Relaxed structures: Pm-3m TbMg(110) on Pnnm InS(100)

2 cells of TbMg(110) on 1 of InS(100), with [001] along [001]; the film is strained by +4.4% and −0.1% in the plane and −1.7% along its normal. The learned potential PET-MAD placed the film on the substrate, for up to three pairs of terminations. DFT then relaxed up to 6 Å on each side of the interface, with the rest of the substrate held and the rest of the film rigid, and the same atoms of each slab alone.

The interface (20 In, 10 Mg, 20 S and 10 Tb atoms), relaxed in r2SCAN+rVV10:
60
Lattice="3.9544 0 0 0 10.6999 0 0 0 50.4" pbc="T T F"
S 0.004 6.6 7.267
In 1.982 6.918 8.6
S 1.981 9.19 9.752
In 1.972 4.712 10.466
In 0.004 9.355 11.309
S 3.949 3.404 11.471
S 0.005 6.921 12.128
In 3.954 1.146 12.606
In 1.982 6.64 13.739
S 1.977 1.636 14.168
S 1.977 9.064 14.337
In 1.977 4.075 14.813
In 0 9.425 15.937
S 0 3.714 16.412
S 0 6.986 16.581
In 0 1.275 17.057
In 1.977 6.625 18.18
S 1.977 1.636 18.656
S 1.977 9.064 18.825
In 1.977 4.075 19.301
In 0 9.425 20.424
S 0 3.714 20.9
S 0 6.986 21.069
In 0 1.275 21.544
In 1.977 6.625 22.668
S 1.977 1.636 23.144
S 1.977 9.064 23.313
In 1.977 4.075 23.788
In 0 9.425 24.912
S 0 3.742 25.378
S 0 6.984 25.598
In 0 1.311 26.028
In 1.977 6.421 27.126
S 1.977 1.635 27.676
S 1.977 8.471 28.523
In 1.977 4.028 28.651
In 0 0.272 29.594
In 3.954 8.007 30.192
S 0 3.945 30.489
S 1.977 0.714 31.649
Tb 1.977 3.317 32.45
Mg 0 6.001 32.427
Tb 1.978 8.739 32.588
Mg 0 0.637 33.093
Mg 0 3.31 35.111
Tb 1.977 6.013 35.152
Mg 0 8.756 35.205
Tb 1.977 0.701 35.498
Mg 0 0.677 37.919
Tb 1.977 3.352 37.919
Mg 0 6.027 37.919
Tb 1.977 8.702 37.919
Mg 0.002 3.352 40.524
Mg 0.002 8.702 40.524
Tb 1.973 0.675 40.574
Tb 1.973 6.025 40.574
Tb 1.974 3.343 43.06
Tb 1.974 8.693 43.06
Mg 3.952 0.67 43.173
Mg 3.952 6.02 43.173

The strained slab of Pm-3m TbMg(110) alone (10 Mg and 10 Tb atoms), relaxed in r2SCAN+rVV10:
20
Lattice="3.9544 0 0 0 10.6999 0 0 0 24" pbc="T T F"
Mg 0.001 0.648 6.675
Mg 0.001 5.998 6.675
Tb 1.979 3.323 6.898
Tb 1.979 8.673 6.898
Tb 1.977 0.651 9.306
Tb 1.977 6 9.306
Mg 0.001 3.326 9.433
Mg 0.001 8.675 9.433
Mg 0.002 0.654 12.007
Tb 1.979 3.329 12.007
Mg 0.002 6.004 12.007
Tb 1.979 8.679 12.007
Mg 0.003 3.329 14.613
Mg 0.003 8.679 14.613
Tb 1.975 0.651 14.663
Tb 1.975 6.001 14.663
Tb 1.975 3.32 17.149
Tb 1.975 8.669 17.149
Mg 3.954 0.647 17.261
Mg 3.954 5.997 17.261
